Relaxed structures: Pnma CaZrO3(001) on Fddd Ag2SeO4(011)

1 cell of CaZrO3(001) on 1 of Ag2SeO4(011), with [100] along [100]; the film is strained by +3.7% and +3.3% in the plane and −2.6% along its normal. The learned potential PET-MAD placed the film on the substrate, for up to three pairs of terminations. DFT then relaxed up to 6 Å on each side of the interface, with the rest of the substrate held and the rest of the film rigid, and the same atoms of each slab alone.

The interface (24 Ag, 14 Ca, 90 O, 12 Se and 14 Zr atoms), relaxed in r2SCAN+rVV10:
154
Lattice="5.9573 0 0 0 8.2914 0 0 0 56" pbc="T T F"
O 0.469 3.708 6.998
O 0.989 7.856 6.997
Ag 2.938 0.35 7.508
Ag 4.484 4.503 7.514
O 4.939 1.056 8.07
O 2.476 5.207 8.059
Se 1.495 3.872 8.271
Se 5.93 8.019 8.278
O 2.473 2.545 8.426
O 4.957 6.689 8.445
O 0.647 4.029 9.698
O 0.832 8.184 9.698
Ag 4.545 2.665 9.795
Ag 2.879 6.81 9.795
Ag 1.508 1.816 10.858
Ag 5.94 5.958 10.86
O 3.529 0.468 11.006
O 3.917 4.615 11.005
O 5.404 1.95 12.195
O 2.043 6.096 12.195
Se 4.468 0.583 12.37
Se 2.979 4.729 12.37
O 2.043 3.361 12.545
O 5.404 7.507 12.545
O 3.532 0.706 13.743
O 3.914 4.852 13.743
Ag 0 3.542 13.845
Ag 1.489 7.688 13.845
Ag 2.979 2.66 14.943
Ag 4.468 6.806 14.943
O 0.936 1.351 15.045
O 0.554 5.497 15.045
O 5.022 2.841 16.244
O 2.425 6.987 16.244
Se 0 1.474 16.419
Se 1.489 5.619 16.419
O 5.022 0.106 16.594
O 2.425 4.252 16.594
O 0.936 1.597 17.792
O 0.554 5.742 17.792
Ag 2.979 0.287 17.894
Ag 4.468 4.433 17.894
Ag 1.489 3.551 18.992
Ag 0 7.697 18.992
O 3.532 2.241 19.094
O 3.914 6.387 19.094
O 5.404 3.732 20.293
O 2.043 7.878 20.293
Se 4.468 2.364 20.467
Se 2.979 6.51 20.467
O 5.404 0.997 20.642
O 2.043 5.143 20.642
O 3.532 2.487 21.841
O 3.914 6.633 21.841
Ag 1.489 1.178 21.943
Ag 0 5.324 21.943
Ag 4.468 0.296 23.041
Ag 2.979 4.441 23.041
O 0.936 3.132 23.143
O 0.554 7.278 23.143
O 2.425 0.477 24.341
O 5.022 4.623 24.341
Se 0 3.255 24.517
Se 1.489 7.401 24.517
O 5.022 1.888 24.691
O 2.425 6.033 24.691
O 0.512 7.526 25.843
O 0.957 3.275 25.877
Ag 3.261 2.218 26.121
Ag 4.371 6.271 26.113
Ag 1.188 5.32 26.951
Ag 0.133 1.404 27.136
O 2.808 3.777 27.9
O 2.402 1.092 28.005
O 4.815 8.093 27.978
O 5.117 5.041 28.11
O 2.602 6.712 28.092
Se 3.286 8.121 28.602
Se 4.043 4.13 28.96
O 4.718 2.692 29.443
Ag 1.176 2.812 29.373
Ag 0.625 6.617 29.483
O 3.401 4.945 30.244
O 3.344 8.175 30.248
O 0.309 4.836 30.933
O 0.203 8.201 31.039
O 1.742 2.344 31.553
Ca 5.159 2.197 31.79
Ca 4.7 6.48 31.836
Zr 1.886 0.243 32.013
Zr 1.915 4.44 32.021
O 2.322 6.485 32.477
O 3.879 3.923 32.924
O 3.84 0.693 32.952
O 0.905 0.657 33.709
O 0.942 4.057 33.718
O 5.241 6.468 34.084
Ca 2.397 2.333 34.545
Zr 4.98 0.241 34.641
Zr 4.984 4.387 34.62
Ca 1.646 6.454 34.774
O 4.768 2.319 35.186
O 3.237 4.853 35.696
O 3.235 8.06 35.707
O 0.239 4.857 36.293
O 0.239 8.065 36.294
O 1.784 2.315 36.801
Ca 4.64 6.461 37.248
Zr 2.016 0.243 37.353
Zr 2.015 4.388 37.352
Ca 5.35 2.315 37.456
O 2.249 6.461 37.903
O 3.793 0.712 38.411
O 3.793 3.919 38.409
O 0.815 0.712 39.007
O 0.813 3.918 39.005
O 5.227 6.461 39.513
Ca 2.371 2.315 39.96
Zr 4.995 0.243 40.065
Zr 4.993 4.388 40.064
Ca 1.661 6.461 40.168
O 4.763 2.315 40.616
O 3.218 4.857 41.122
O 3.217 8.066 41.123
O 0.239 4.857 41.718
O 0.239 8.065 41.718
O 1.784 2.315 42.225
Ca 4.64 6.461 42.673
Zr 2.016 0.243 42.777
Zr 2.015 4.388 42.777
Ca 5.35 2.315 42.881
O 2.249 6.461 43.328
O 3.793 0.712 43.836
O 3.793 3.919 43.834
O 0.779 0.736 44.413
O 0.777 3.896 44.412
O 5.213 6.461 44.962
Ca 2.404 2.315 45.334
Zr 5.032 0.251 45.514
Zr 5.03 4.379 45.513
Ca 1.625 6.46 45.617
O 4.741 2.315 46.06
O 3.04 4.651 46.331
O 3.041 8.268 46.332
O 0.172 4.829 47.198
O 0.172 8.095 47.201
O 1.634 2.316 48.02
Zr 2.232 0.235 48.102
Zr 2.231 4.396 48.101
Ca 5.162 2.316 48.307
O 2.234 6.46 48.448
Ca 4.771 6.462 48.386
O 3.947 0.435 48.988
O 3.944 4.192 48.987

The strained slab of Pnma CaZrO3(001) alone (14 Ca, 42 O and 14 Zr atoms), relaxed in r2SCAN+rVV10:
70
Lattice="5.9573 0 0 0 8.2914 0 0 0 32" pbc="T T F"
O 0.14 0.041 7.074
O 0.14 4.582 7.076
O 1.852 2.312 7.606
Ca 5.265 2.313 7.698
Ca 4.878 6.458 7.765
Zr 1.849 0.25 7.967
Zr 1.849 4.373 7.968
O 2.432 6.457 8.063
O 3.899 0.676 8.867
O 3.899 3.946 8.867
O 1.028 0.524 9.729
O 1.027 4.099 9.729
O 5.298 6.457 10.007
Ca 2.456 2.311 10.449
Zr 5.003 0.233 10.557
Zr 5.002 4.392 10.556
Ca 1.668 6.458 10.733
O 4.824 2.311 11.098
O 3.293 4.875 11.644
O 3.293 8.041 11.644
O 0.28 4.854 12.23
O 0.28 8.062 12.231
O 1.825 2.312 12.738
Ca 4.681 6.457 13.185
Zr 2.058 0.24 13.29
Zr 2.056 4.385 13.289
Ca 5.391 2.311 13.393
O 2.29 6.457 13.84
O 3.835 0.709 14.348
O 3.834 3.916 14.346
O 0.857 0.708 14.944
O 0.854 3.915 14.942
O 5.268 6.458 15.45
Ca 2.412 2.311 15.897
Zr 5.036 0.239 16.002
Zr 5.035 4.385 16.001
Ca 1.702 6.457 16.105
O 4.804 2.312 16.553
O 3.259 4.853 17.059
O 3.258 8.062 17.06
O 0.28 4.854 17.655
O 0.28 8.062 17.655
O 1.825 2.312 18.162
Ca 4.681 6.457 18.61
Zr 2.058 0.24 18.714
Zr 2.056 4.385 18.714
Ca 5.391 2.311 18.818
O 2.29 6.457 19.265
O 3.835 0.709 19.773
O 3.834 3.916 19.771
O 0.818 3.892 20.349
O 0.82 0.733 20.35
O 5.254 6.458 20.899
Ca 2.445 2.311 21.271
Zr 5.073 0.248 21.451
Zr 5.072 4.376 21.45
Ca 1.666 6.457 21.553
O 4.783 2.312 21.997
O 3.081 4.647 22.268
O 3.082 8.265 22.269
O 0.213 4.825 23.135
O 0.213 8.092 23.137
Zr 2.274 0.232 24.038
O 1.676 2.312 23.957
Zr 2.272 4.392 24.038
Ca 5.203 2.312 24.244
Ca 4.812 6.458 24.323
O 2.275 6.457 24.385
O 3.989 0.432 24.925
O 3.985 4.188 24.924
